Relaxed structures from a DFT study of interstitial F at the coherent interface of C54 TiSi2(001) with O-terminated α-quartz SiO2(0001)

They can include metastable forms and reference structures, such as a clean host or a free molecule. Learned potentials proposed many of the starting structures, and made any amorphous part.

A periodic cell (FO36Si53Ti19), relaxed in r2SCAN with the first 18 atoms held:
109
Lattice="7.1153 4.1324 0 -7.1577 4.1324 0 -1.769 0.4366 24.2586" pbc="T T T"
Si -3.811 5.605 0.044
Si -1.422 1.471 0.061
Si 0.935 5.606 0.055
Si -5.928 4.084 0.247
Si -1.172 4.086 0.249
Si 3.59 4.079 0.243
Si -2.284 0.858 21.632
Si -4.676 4.954 21.62
Si 0.068 4.98 21.626
O -5.15 3.595 22.317
O -0.385 3.609 22.315
O -2.787 7.751 22.315
O -2.396 1.996 22.814
O -4.781 6.104 22.794
O -0.05 6.122 22.802
Ti -5.499 3.092 24.097
Ti -0.74 3.095 24.093
Ti -3.137 7.232 24.092
Ti -0.188 0.661 2.185
Si -2.58 2.062 2.241
Si 2.178 2.054 2.235
Ti -2.59 4.793 2.187
Ti 2.17 4.791 2.182
Si -0.225 6.188 2.237
Si -4.957 3.367 2.268
Si -0.201 3.363 2.269
Si 4.557 3.363 2.268
Si 2.135 3.395 4.345
Si -0.266 7.53 4.34
Si -0.172 2.039 4.371
Si -2.631 3.4 4.354
Ti -4.982 4.791 4.375
Ti -0.223 4.786 4.372
Ti 4.536 4.789 4.37
Si -2.575 6.167 4.374
Si 2.187 6.168 4.363
Si 0.939 1.32 6.499
Ti -1.417 2.704 6.493
Ti 3.339 2.712 6.504
Si -3.769 4.13 6.495
Si 0.989 4.088 6.479
Si 5.759 4.1 6.473
Si -1.445 5.446 6.486
Si 3.302 5.442 6.479
Ti 0.949 6.854 6.478
Si -1.441 1.27 8.61
Ti -3.784 2.697 8.579
Ti 0.932 2.715 8.637
Si -6.205 4.094 8.627
Si -1.453 4.118 8.625
Si 3.338 4.11 8.647
Si 0.945 5.429 8.556
Ti -1.467 6.833 8.603
Si -3.866 5.458 8.653
Si -5.025 3.342 10.645
Si -0.176 6.016 10.569
Si -2.534 1.939 10.679
Si -0.379 3.324 10.745
Si 4.511 3.435 10.735
Si 2.094 1.992 10.765
Ti -2.687 4.71 10.818
Ti -0.17 0.573 10.901
Ti 2.134 4.75 10.86
Si 3.254 2.922 12.641
Ti -5.069 4.492 12.78
Si -0.707 3.875 12.888
O -7.064 4.734 12.935
O 2.571 4.471 12.992
O -2.211 4.56 13.193
F 0.196 5.169 13.198
O -4.934 2.881 13.783
O -2.98 6.913 14.033
O -0.51 2.852 14.128
Si 2.483 5.538 14.296
Si -0.025 1.337 14.385
Si -2.356 5.53 14.56
O -5.625 5.47 14.891
O 3.948 5.553 14.969
O -0.966 5.749 15.29
O -0.837 0.603 15.548
O 1.51 4.936 15.465
O -3.298 4.751 15.602
Si -4.763 5.001 16.212
Si 4.812 4.993 16.195
Si 0.117 5.059 16.27
O -5.307 3.636 16.826
O -0.38 3.619 16.802
O 4.265 3.618 16.814
O -2.249 1.929 17.398
O -4.797 6.119 17.367
O 0.152 5.981 17.585
Si -1.335 3.106 18.008
Si 3.326 3.109 18.026
Si -6.133 3.109 18.113
O -2.312 4.254 18.576
O 2.402 4.287 18.614
O -7.133 4.235 18.669
O -0.416 2.595 19.231
O -2.899 6.679 19.212
O -5.122 2.651 19.28
Si -2.301 5.306 19.811
Si 2.473 5.348 19.84
Si -7.054 5.339 19.856
O -3.126 1.347 20.348
O -5.534 5.484 20.353
O -0.802 5.498 20.36
O -3.171 4.799 21.066
O -7.917 4.878 21.128
O 1.583 4.862 21.087

A periodic cell (FO36Si53Ti19), relaxed in r2SCAN with the first 18 atoms held:
109
Lattice="7.1153 4.1324 0 -7.1577 4.1324 0 -1.769 0.4366 24.2586" pbc="T T T"
Si -3.811 5.605 0.044
Si -1.422 1.471 0.061
Si 0.935 5.606 0.055
Si -5.928 4.084 0.247
Si -1.172 4.086 0.249
Si 3.59 4.079 0.243
Si -2.284 0.858 21.632
Si -4.676 4.954 21.62
Si 0.068 4.98 21.626
O -5.15 3.595 22.317
O -0.385 3.609 22.315
O -2.787 7.751 22.315
O -2.396 1.996 22.814
O -4.781 6.104 22.794
O -0.05 6.122 22.802
Ti -5.499 3.092 24.097
Ti -0.74 3.095 24.093
Ti -3.137 7.232 24.092
Ti -0.171 0.678 2.197
Si 2.197 2.07 2.242
Ti -2.57 4.81 2.198
Ti 2.189 4.809 2.192
Si -0.203 6.205 2.246
Si -2.561 2.076 2.252
Si -4.943 3.386 2.276
Si -0.185 3.385 2.279
Si 4.569 3.382 2.278
Si -0.132 2.062 4.388
Si -2.582 3.417 4.374
Si 2.177 3.416 4.359
Ti -4.937 4.809 4.388
Ti -0.179 4.81 4.39
Ti 4.585 4.803 4.391
Si -2.518 6.184 4.393
Si 2.233 6.184 4.379
Si -0.236 7.551 4.369
Si 0.993 1.353 6.512
Ti -1.363 2.73 6.528
Ti 3.398 2.735 6.508
Si 1.047 4.124 6.502
Si 5.813 4.127 6.538
Si -3.708 4.151 6.512
Si -1.397 5.476 6.537
Si 3.357 5.473 6.504
Ti 1.003 6.88 6.498
Ti -3.696 2.728 8.628
Si -6.109 4.142 8.636
Si 3.444 4.124 8.631
Si -3.763 5.494 8.643
Si 0.999 5.47 8.573
Si -1.353 1.34 8.68
Ti 1.022 2.741 8.659
Si -1.341 4.126 8.674
Ti -1.345 6.849 8.726
Si -5.037 3.302 10.641
Si 4.564 3.504 10.746
Ti 2.189 4.767 10.732
Si -2.579 1.912 10.822
Si 2.172 1.978 10.802
Si -0.159 3.548 10.774
Ti -2.675 4.735 10.773
Ti -0.088 0.711 10.895
Si -0.059 6.031 10.856
F -0.507 6.213 12.444
Si -1.563 3.083 12.52
Si 3.223 3.054 12.555
Ti -5.022 4.426 12.76
O -6.986 4.714 12.92
O 2.435 4.501 12.974
O -2.582 4.399 13.095
O -5.033 2.86 13.826
O -3.123 6.798 13.943
O -0.862 2.688 13.966
Si -0.087 1.312 14.348
Si 2.412 5.515 14.299
Si -2.451 5.409 14.426
O -5.712 5.591 14.917
O 3.879 5.485 14.959
O -0.988 5.577 15.01
O 1.432 4.861 15.414
O -0.883 0.521 15.498
O -3.362 4.756 15.586
Si 0.009 5.005 16.147
Si 4.777 4.928 16.167
Si -4.833 5.017 16.189
O -0.475 3.581 16.726
O -5.389 3.631 16.753
O 4.227 3.552 16.78
O -2.276 1.86 17.375
O 0.016 5.994 17.421
O -4.83 6.069 17.402
Si -1.368 3.05 17.975
Si 3.316 3.056 18.022
Si 0.906 7.19 18.025
O -2.331 4.189 18.586
O 2.401 4.231 18.623
O -7.168 4.179 18.659
O -0.401 2.549 19.164
O -5.185 2.568 19.171
O -2.882 6.638 19.188
Si -7.055 5.301 19.825
Si -2.3 5.265 19.801
Si 2.462 5.323 19.819
O -5.54 5.449 20.339
O -0.799 5.466 20.343
O -3.144 1.353 20.35
O -3.17 4.793 21.069
O -7.925 4.879 21.109
O 1.582 4.867 21.085

A periodic cell (FO36Si53Ti19), relaxed in r2SCAN with the first 18 atoms held:
109
Lattice="7.1153 4.1324 0 -7.1577 4.1324 0 -1.769 0.4366 24.2586" pbc="T T T"
Si -3.811 5.605 0.044
Si -1.422 1.471 0.061
Si 0.935 5.606 0.055
Si -5.928 4.084 0.247
Si -1.172 4.086 0.249
Si 3.59 4.079 0.243
Si -2.284 0.858 21.632
Si -4.676 4.954 21.62
Si 0.068 4.98 21.626
O -5.15 3.595 22.317
O -0.385 3.609 22.315
O -2.787 7.751 22.315
O -2.396 1.996 22.814
O -4.781 6.104 22.794
O -0.05 6.122 22.802
Ti -5.499 3.092 24.097
Ti -0.74 3.095 24.093
Ti -3.137 7.232 24.092
Ti -0.186 0.661 2.183
Si -2.577 2.062 2.238
Si 2.181 2.056 2.234
Ti -2.589 4.795 2.187
Ti 2.172 4.793 2.182
Si -0.223 6.187 2.24
Si -4.956 3.366 2.268
Si -0.198 3.366 2.269
Si 4.559 3.366 2.269
Si -2.628 3.402 4.345
Si 2.135 3.398 4.347
Si -0.25 7.529 4.338
Si -0.162 2.039 4.367
Ti -4.977 4.793 4.373
Ti -0.217 4.786 4.377
Ti 4.541 4.79 4.372
Si -2.57 6.166 4.375
Si 2.191 6.167 4.365
Si 0.949 1.32 6.497
Ti -1.41 2.711 6.47
Ti 3.343 2.718 6.5
Si -3.758 4.131 6.488
Si 1.001 4.092 6.489
Si 5.754 4.076 6.469
Si 3.313 5.444 6.483
Si -1.443 5.45 6.495
Ti 0.958 6.85 6.489
Si -1.358 1.252 8.525
Ti -3.793 2.703 8.58
Si -6.19 4.089 8.634
Si -1.442 4.106 8.613
Si 3.333 4.104 8.65
Si 0.923 5.431 8.59
Si -3.864 5.465 8.627
Ti -1.459 6.822 8.636
Ti 0.925 2.715 8.651
Si -2.5 1.811 10.504
Si -5.038 3.352 10.662
Ti -2.687 4.761 10.75
Si -0.141 6.034 10.665
Si 2.108 1.995 10.763
Si 4.484 3.425 10.764
Si -0.357 3.455 10.794
Ti 2.126 4.756 10.848
Ti -0.155 0.601 10.888
Si 3.157 2.972 12.659
Si -1.33 3.247 12.829
Ti -5.054 4.522 12.773
F -2.423 2.049 12.89
O 2.45 4.512 13.015
O -7.033 4.805 12.954
O -2.332 4.558 13.142
O -5.008 2.898 13.82
O -2.99 6.953 13.992
O -0.47 2.903 14.17
Si 2.446 5.564 14.334
Si 0.01 1.371 14.43
Si -2.355 5.562 14.486
O -5.604 5.49 14.951
O -0.88 5.727 15.04
O 3.849 5.567 15.117
O 1.467 4.886 15.443
O -0.86 0.62 15.542
O -3.234 4.823 15.617
Si -4.71 5.007 16.238
Si 4.808 4.986 16.245
Si 0.063 5.072 16.188
O -5.233 3.624 16.833
O 4.313 3.583 16.848
O -0.467 3.672 16.784
O -4.77 6.104 17.409
O -2.227 1.902 17.464
O 0.071 6.062 17.459
Si -1.346 3.123 18.027
Si 3.347 3.103 18.053
Si 0.966 7.246 18.068
O -7.117 4.27 18.626
O -2.339 4.252 18.607
O 2.411 4.287 18.608
O -0.381 2.63 19.224
O -5.193 2.615 19.263
O -2.895 6.693 19.259
Si -2.303 5.31 19.835
Si 2.461 5.343 19.841
Si -7.045 5.353 19.834
O -5.529 5.476 20.349
O -3.145 1.365 20.361
O -0.794 5.496 20.355
O -3.162 4.8 21.094
O 1.582 4.846 21.091
O -7.927 4.882 21.093

A periodic cell (FO36Si53Ti19), relaxed in r2SCAN with the first 18 atoms held:
109
Lattice="7.1153 4.1324 0 -7.1577 4.1324 0 -1.769 0.4366 24.2586" pbc="T T T"
Si -3.811 5.605 0.044
Si -1.422 1.471 0.061
Si 0.935 5.606 0.055
Si -5.928 4.084 0.247
Si -1.172 4.086 0.249
Si 3.59 4.079 0.243
Si -2.284 0.858 21.632
Si -4.676 4.954 21.62
Si 0.068 4.98 21.626
O -5.15 3.595 22.317
O -0.385 3.609 22.315
O -2.787 7.751 22.315
O -2.396 1.996 22.814
O -4.781 6.104 22.794
O -0.05 6.122 22.802
Ti -5.499 3.092 24.097
Ti -0.74 3.095 24.093
Ti -3.137 7.232 24.092
Ti -0.169 0.69 2.192
Si -2.563 2.087 2.24
Si 2.195 2.083 2.235
Ti -2.57 4.821 2.193
Ti 2.19 4.821 2.184
Si -0.207 6.219 2.238
Si -4.941 3.395 2.269
Si -0.182 3.394 2.272
Si 4.574 3.392 2.271
Si 2.164 3.43 4.345
Si -0.148 2.077 4.377
Si -2.596 3.431 4.362
Ti -4.953 4.821 4.374
Ti -0.194 4.825 4.375
Ti 4.566 4.822 4.374
Si -2.543 6.199 4.378
Si 2.219 6.201 4.365
Si -0.246 7.567 4.352
Si 0.981 1.37 6.489
Ti -1.373 2.762 6.516
Ti 3.38 2.768 6.498
Si -3.722 4.172 6.491
Si 1.041 4.153 6.472
Si 5.793 4.167 6.498
Si -1.412 5.496 6.501
Si 3.339 5.502 6.485
Ti 0.99 6.9 6.479
Ti -3.706 2.754 8.61
Ti 0.974 2.768 8.609
Si -6.138 4.152 8.617
Si 3.393 4.154 8.627
Si -3.789 5.526 8.619
Si 0.982 5.499 8.571
Ti -1.386 6.893 8.617
Si -1.372 1.363 8.667
Si -1.361 4.165 8.67
Si -4.982 3.4 10.626
Si 2.174 2.084 10.679
Si 4.627 3.565 10.693
Si -0.067 6.123 10.658
Si -2.583 1.991 10.794
Si -0.154 3.59 10.81
Ti 2.172 4.821 10.793
Ti -2.645 4.864 10.77
Ti -0.082 0.703 10.902
Si -1.606 3.132 12.525
Si 3.305 3.204 12.548
Ti -5.076 4.463 12.765
O 2.594 4.689 12.944
O -7.029 4.732 12.953
O -2.593 4.494 13.062
F 2.139 2.291 13.392
O -5.178 2.914 13.805
O -2.76 7.005 13.751
O -1.011 2.653 13.982
Si 2.355 5.599 14.314
Si -0.257 1.269 14.396
Si -2.47 5.548 14.372
O -1.034 5.545 15.024
O 3.727 5.696 15.127
O 1.352 4.806 15.309
O -6.095 5.606 15.293
O -1.154 0.384 15.388
O -3.571 5.004 15.408
Si -0.02 4.97 16.136
Si 4.639 4.933 16.204
Si -4.945 5.042 16.257
O -0.52 3.566 16.736
O -5.276 3.561 16.782
O 4.023 3.563 16.762
O 0.052 5.973 17.395
O -2.247 1.789 17.454
O -4.84 5.974 17.559
Si -1.374 3.025 18.005
Si 0.941 7.161 18.023
Si 3.265 3.029 18.084
O -7.132 4.174 18.624
O -2.338 4.174 18.598
O 2.35 4.189 18.705
O -5.199 2.546 19.208
O -0.388 2.545 19.183
O -2.83 6.656 19.182
Si -7.048 5.28 19.814
Si -2.29 5.266 19.801
Si 2.455 5.312 19.863
O -5.54 5.441 20.344
O -0.78 5.45 20.329
O -3.144 1.358 20.355
O -3.165 4.812 21.072
O -7.932 4.853 21.088
O 1.599 4.874 21.146

A periodic cell (FO36Si53Ti19), relaxed in r2SCAN with the first 18 atoms held:
109
Lattice="7.1153 4.1324 0 -7.1577 4.1324 0 -1.769 0.4366 24.2586" pbc="T T T"
Si -3.811 5.605 0.044
Si -1.422 1.471 0.061
Si 0.935 5.606 0.055
Si -5.928 4.084 0.247
Si -1.172 4.086 0.249
Si 3.59 4.079 0.243
Si -2.284 0.858 21.632
Si -4.676 4.954 21.62
Si 0.068 4.98 21.626
O -5.15 3.595 22.317
O -0.385 3.609 22.315
O -2.787 7.751 22.315
O -2.396 1.996 22.814
O -4.781 6.104 22.794
O -0.05 6.122 22.802
Ti -5.499 3.092 24.097
Ti -0.74 3.095 24.093
Ti -3.137 7.232 24.092
Ti -0.14 0.742 2.193
Si -2.54 2.14 2.238
Si 2.221 2.136 2.232
Ti -2.541 4.875 2.194
Ti 2.218 4.871 2.188
Si -0.181 6.269 2.236
Si -4.91 3.447 2.27
Si -0.152 3.449 2.274
Si 4.604 3.444 2.272
Si -0.109 2.139 4.371
Si -2.556 3.498 4.362
Si 2.201 3.493 4.355
Ti -4.912 4.886 4.368
Ti -0.156 4.889 4.376
Ti 4.608 4.883 4.37
Si -2.504 6.267 4.379
Si 2.258 6.264 4.36
Si -0.209 7.629 4.356
Si 1.042 1.471 6.486
Ti -1.311 2.861 6.508
Ti 3.442 2.869 6.507
Si -3.665 4.281 6.479
Si 1.098 4.264 6.482
Si 5.856 4.268 6.498
Si -1.36 5.606 6.51
Si 3.401 5.595 6.481
Ti 1.049 6.991 6.476
Ti -3.614 2.879 8.572
Ti 1.091 2.88 8.617
Si -6.074 4.266 8.566
Si -1.267 4.27 8.643
Si 3.461 4.289 8.634
Si 1.074 5.653 8.62
Ti -1.324 7.015 8.644
Si -1.303 1.513 8.671
Si -3.699 5.657 8.66
Si -4.859 3.572 10.538
Si 2.226 2.053 10.743
Si -0.005 3.712 10.695
Si 4.672 3.762 10.715
Si 0.014 6.358 10.733
Ti -0.082 0.78 10.822
Si -2.529 2.146 10.818
Ti -2.441 5.023 10.809
Ti 2.28 5.035 10.851
Si 3.401 3.031 12.452
Si -1.306 3.194 12.473
Ti -5.855 3.38 12.743
O -2.014 4.648 12.945
O 2.414 4.291 13.015
O -7.23 4.672 12.952
F -4.43 4.411 13.19
O -3.084 6.747 13.894
O -0.825 2.719 13.974
O 1.343 6.341 14.087
Si -0.155 1.314 14.408
Si -2.421 5.359 14.398
Si 2.213 5.065 14.463
O 3.652 5.44 15.063
O -1.016 5.538 15.149
O -5.847 5.564 15.052
O -1.045 0.539 15.497
O -3.394 4.673 15.495
O 1.337 4.312 15.587
Si -0.073 4.807 16.236
Si -4.848 4.923 16.164
Si 4.638 4.87 16.211
O -5.398 3.516 16.714
O -0.73 3.449 16.769
O 4.146 3.448 16.76
O -2.45 1.728 17.484
O 0.089 5.817 17.481
O -4.795 5.898 17.451
Si -3.87 7.077 18.037
Si 0.932 7.083 18.01
Si -1.525 2.917 18.062
O -7.147 4.066 18.665
O -2.43 4.076 18.704
O 2.376 4.106 18.675
O -0.461 2.432 19.168
O -2.849 6.588 19.181
O 1.976 6.631 19.151
Si -7.056 5.204 19.819
Si -2.304 5.226 19.835
Si 2.469 5.252 19.818
O -5.54 5.407 20.327
O -0.788 5.429 20.33
O 3.978 5.449 20.341
O -7.92 4.827 21.124
O -3.15 4.823 21.141
O 1.59 4.862 21.108

A periodic cell (O36Si53Ti19), relaxed in r2SCAN with the first 18 atoms held:
108
Lattice="7.1153 4.1324 0 -7.1577 4.1324 0 -1.769 0.4366 24.2586" pbc="T T T"
Si -3.811 5.605 0.044
Si -1.422 1.471 0.061
Si 0.935 5.606 0.055
Si -5.928 4.084 0.247
Si -1.172 4.086 0.249
Si 3.59 4.079 0.243
Si -2.284 0.858 21.632
Si -4.676 4.954 21.62
Si 0.068 4.98 21.626
O -5.15 3.595 22.317
O -0.385 3.609 22.315
O -2.787 7.751 22.315
O -2.396 1.996 22.814
O -4.781 6.104 22.794
O -0.05 6.122 22.802
Ti -5.499 3.092 24.097
Ti -0.74 3.095 24.093
Ti -3.137 7.232 24.092
Ti -0.166 0.701 2.198
Si -2.562 2.098 2.248
Si 2.197 2.092 2.244
Ti -2.567 4.832 2.198
Ti 2.192 4.831 2.195
Si -0.204 6.231 2.245
Si -4.94 3.406 2.279
Si -0.182 3.405 2.279
Si 4.575 3.404 2.278
Si -0.142 2.087 4.387
Si -2.604 3.448 4.377
Si 2.159 3.443 4.368
Ti -4.952 4.835 4.389
Ti -0.192 4.838 4.384
Ti 4.561 4.839 4.386
Si -2.544 6.216 4.386
Si 2.217 6.218 4.386
Si -0.248 7.579 4.365
Si 0.979 1.388 6.517
Ti -1.366 2.782 6.523
Ti 3.389 2.79 6.522
Si -3.72 4.187 6.522
Si 1.042 4.185 6.501
Si 5.797 4.198 6.501
Si -1.42 5.508 6.502
Si 3.342 5.537 6.524
Ti 0.984 6.923 6.504
Ti 1.026 2.792 8.647
Si 3.39 4.196 8.648
Si 0.99 5.555 8.622
Ti -1.42 6.925 8.598
Si -1.366 1.419 8.687
Ti -3.737 2.807 8.678
Si -6.114 4.181 8.654
Si -1.357 4.172 8.652
Si -3.8 5.556 8.678
Si -0.109 3.581 10.722
Si 4.636 3.594 10.695
Si -0.194 6.21 10.672
Si -2.575 1.98 10.834
Si 2.158 1.959 10.821
Si -5.03 3.46 10.782
Ti -2.542 4.875 10.794
Ti 2.178 4.917 10.821
Ti -0.144 0.682 10.9
Si -1.401 3.033 12.491
Si 3.334 3.014 12.455
Ti 0.737 7.008 12.76
O -2.31 4.388 12.988
O 2.486 4.369 13.046
O -7.229 4.546 13.01
O -3.064 6.69 13.851
O -0.716 2.675 13.961
O 1.982 6.703 14.073
Si -2.366 5.32 14.34
Si 0.006 1.293 14.394
Si 2.504 5.245 14.448
O -0.841 5.549 14.865
O -5.623 5.56 14.891
O 3.992 5.339 15.008
O 1.51 4.589 15.547
O -3.242 4.691 15.533
O -0.747 0.561 15.624
Si 0.042 4.948 16.127
Si -4.726 4.976 16.127
Si 4.893 4.874 16.258
O -5.283 3.608 16.744
O -0.587 3.597 16.717
O -2.792 7.615 16.843
O -4.729 6.03 17.347
O 0.05 6.012 17.333
O -2.293 1.828 17.441
Si -1.399 3.045 18.006
Si -3.796 7.152 18.029
Si 0.951 7.187 17.98
O -7.128 4.176 18.62
O -2.36 4.169 18.633
O 2.428 4.198 18.599
O -0.374 2.547 19.147
O 1.926 6.661 19.149
O -2.89 6.625 19.245
Si -7.042 5.287 19.804
Si -2.303 5.253 19.838
Si 2.464 5.29 19.803
O -5.528 5.434 20.327
O -0.793 5.461 20.34
O -3.151 1.346 20.351
O -3.158 4.784 21.113
O 1.576 4.845 21.068
O -7.931 4.873 21.078

A periodic cell (FO36Si53Ti19), relaxed in r2SCAN with the first 18 atoms held:
109
Lattice="7.1153 4.1324 0 -7.1577 4.1324 0 -1.769 0.4366 24.2586" pbc="T T T"
Si -3.811 5.605 0.044
Si -1.422 1.471 0.061
Si 0.935 5.606 0.055
Si -5.928 4.084 0.247
Si -1.172 4.086 0.249
Si 3.59 4.079 0.243
Si -2.284 0.858 21.632
Si -4.676 4.954 21.62
Si 0.068 4.98 21.626
O -5.15 3.595 22.317
O -0.385 3.609 22.315
O -2.787 7.751 22.315
O -2.396 1.996 22.814
O -4.781 6.104 22.794
O -0.05 6.122 22.802
Ti -5.499 3.092 24.097
Ti -0.74 3.095 24.093
Ti -3.137 7.232 24.092
Ti -0.127 0.748 2.189
Si -2.529 2.145 2.229
Si 2.235 2.142 2.23
Ti -2.53 4.883 2.189
Ti 2.232 4.876 2.187
Si -0.168 6.273 2.234
Si -4.897 3.453 2.266
Si -0.137 3.458 2.272
Si 4.618 3.452 2.268
Si -2.523 3.505 4.347
Si -0.165 7.633 4.348
Si -0.067 2.137 4.36
Si 2.242 3.497 4.357
Ti -4.873 4.888 4.365
Ti -0.117 4.893 4.378
Ti 4.647 4.889 4.362
Si -2.474 6.275 4.374
Si 2.298 6.265 4.354
Si 1.087 1.477 6.485
Ti -1.265 2.874 6.472
Ti 3.484 2.868 6.515
Si -3.613 4.285 6.471
Si 1.145 4.27 6.486
Si 5.901 4.259 6.483
Si -1.314 5.628 6.504
Si 3.452 5.599 6.474
Ti 1.1 6.997 6.466
Si -1.198 1.499 8.568
Ti -3.542 2.874 8.567
Ti 1.183 2.887 8.625
Si -5.979 4.261 8.565
Si -1.172 4.282 8.603
Si 3.533 4.305 8.638
Si 1.129 5.658 8.629
Si -3.607 5.639 8.663
Ti -1.246 7.022 8.67
Si -4.733 3.599 10.546
Si -2.317 2.213 10.719
Si -0.096 3.612 10.663
Si 4.715 3.751 10.728
Ti -0.027 0.819 10.751
Si 2.293 2.027 10.839
Ti 2.32 5.025 10.805
Ti -2.327 5.064 10.792
Si 0.118 6.374 10.778
Si 3.365 3.197 12.459
Ti -5.778 3.46 12.704
Si -2.226 3.149 12.791
O -7.238 4.717 12.86
O 2.383 4.478 12.995
O -2.21 4.802 13.006
F -3.76 3.019 13.418
O -1.17 2.655 13.924
O -3.148 6.96 13.933
O 1.11 6.436 14.101
Si -0.353 1.303 14.305
Si 2.025 5.173 14.456
Si -2.537 5.567 14.452
O -6.042 5.572 14.975
O 3.395 5.456 15.253
O -1.185 5.631 15.271
O -1.237 0.497 15.378
O 1.115 4.28 15.446
O -3.625 4.795 15.359
Si -5.042 4.981 16.12
Si -0.196 4.804 16.241
Si 4.513 4.827 16.22
O -0.867 3.443 16.745
O -5.516 3.553 16.681
O -3.072 7.511 16.758
O -4.95 5.935 17.416
O -2.448 1.632 17.524
O 0.096 5.761 17.501
Si -3.94 7.034 18.038
Si 0.906 7.06 18.006
Si -1.56 2.857 18.075
O -7.176 4.011 18.702
O 2.36 4.09 18.688
O -2.462 3.997 18.752
O -0.433 2.403 19.127
O -5.111 2.491 19.099
O -2.91 6.501 19.146
Si -7.054 5.184 19.819
Si -2.317 5.181 19.844
Si 2.473 5.255 19.809
O -5.531 5.387 20.311
O -0.8 5.414 20.323
O 3.983 5.441 20.333
O -7.916 4.843 21.131
O 1.587 4.886 21.099
O -3.144 4.816 21.168

A periodic cell (O36Si53Ti19), relaxed in r2SCAN with the first 18 atoms held:
108
Lattice="7.1153 4.1324 0 -7.1577 4.1324 0 -1.769 0.4366 24.2586" pbc="T T T"
Si -3.811 5.605 0.044
Si -1.422 1.471 0.061
Si 0.935 5.606 0.055
Si -5.928 4.084 0.247
Si -1.172 4.086 0.249
Si 3.59 4.079 0.243
Si -2.284 0.858 21.632
Si -4.676 4.954 21.62
Si 0.068 4.98 21.626
O -5.15 3.595 22.317
O -0.385 3.609 22.315
O -2.787 7.751 22.315
O -2.396 1.996 22.814
O -4.781 6.104 22.794
O -0.05 6.122 22.802
Ti -5.499 3.092 24.097
Ti -0.74 3.095 24.093
Ti -3.137 7.232 24.092
Ti -0.125 0.744 2.193
Si -2.526 2.14 2.235
Si 2.238 2.138 2.235
Ti -2.528 4.879 2.193
Ti 2.234 4.872 2.191
Si -0.165 6.268 2.238
Si -4.897 3.448 2.269
Si 4.618 3.447 2.27
Si -0.137 3.455 2.274
Si -0.057 2.133 4.365
Si -2.512 3.497 4.353
Si 2.252 3.49 4.365
Ti -4.862 4.882 4.372
Ti -0.107 4.888 4.384
Ti 4.659 4.882 4.369
Si -2.462 6.273 4.382
Si 2.309 6.258 4.361
Si -0.157 7.626 4.355
Si 1.098 1.469 6.489
Ti -1.252 2.865 6.481
Ti 3.495 2.856 6.532
Si 5.914 4.249 6.493
Si -3.599 4.274 6.479
Si 1.156 4.269 6.494
Si -1.305 5.618 6.518
Si 3.463 5.585 6.483
Ti 1.11 6.99 6.477
Si -1.181 1.496 8.586
Ti -3.52 2.861 8.57
Ti 1.221 2.878 8.623
Si -5.954 4.255 8.573
Si -1.15 4.267 8.62
Si 1.139 5.655 8.647
Si 3.563 4.292 8.656
Si -3.567 5.623 8.699
Ti -1.218 7.012 8.69
Si -4.706 3.574 10.549
Si -2.246 2.248 10.72
Si -0.043 3.596 10.665
Ti 0.013 0.827 10.78
Si 2.327 2.044 10.81
Si 4.772 3.794 10.762
Ti 2.34 5.029 10.816
Si 0.128 6.379 10.816
Ti -2.307 4.968 10.878
Si 3.392 3.197 12.459
Ti -5.689 3.46 12.727
Si -2.75 2.994 12.93
O -7.137 4.766 12.853
O 2.372 4.447 12.995
O -2.42 4.691 12.984
O -1.394 2.56 13.854
O -3.154 6.932 13.932
O 1.209 6.48 14.13
Si -0.416 1.337 14.269
Si -2.605 5.502 14.422
Si 2.067 5.174 14.452
O 1.027 1.539 15.007
O -1.215 5.543 15.184
O 3.441 5.466 15.228
O -1.227 0.433 15.341
O -3.72 4.766 15.326
O 1.133 4.311 15.445
Si -5.127 5.01 16.107
Si -0.213 4.794 16.204
Si 4.542 4.797 16.2
O -0.858 3.426 16.725
O -5.601 3.581 16.664
O -3.089 7.495 16.738
O -4.967 5.932 17.418
O -2.414 1.599 17.507
O 0.032 5.773 17.46
Si -3.944 7.021 18.029
Si 0.863 7.051 17.988
Si -1.545 2.839 18.058
O -7.203 3.986 18.731
O -2.452 3.971 18.743
O 2.364 4.076 18.691
O -0.419 2.393 19.114
O -2.906 6.479 19.125
O 1.988 6.599 19.051
Si -7.055 5.176 19.822
Si -2.316 5.161 19.831
Si 2.47 5.252 19.797
O -5.531 5.379 20.31
O -0.802 5.402 20.32
O 3.979 5.444 20.332
O -7.915 4.855 21.141
O 1.586 4.897 21.093
O -3.147 4.809 21.157
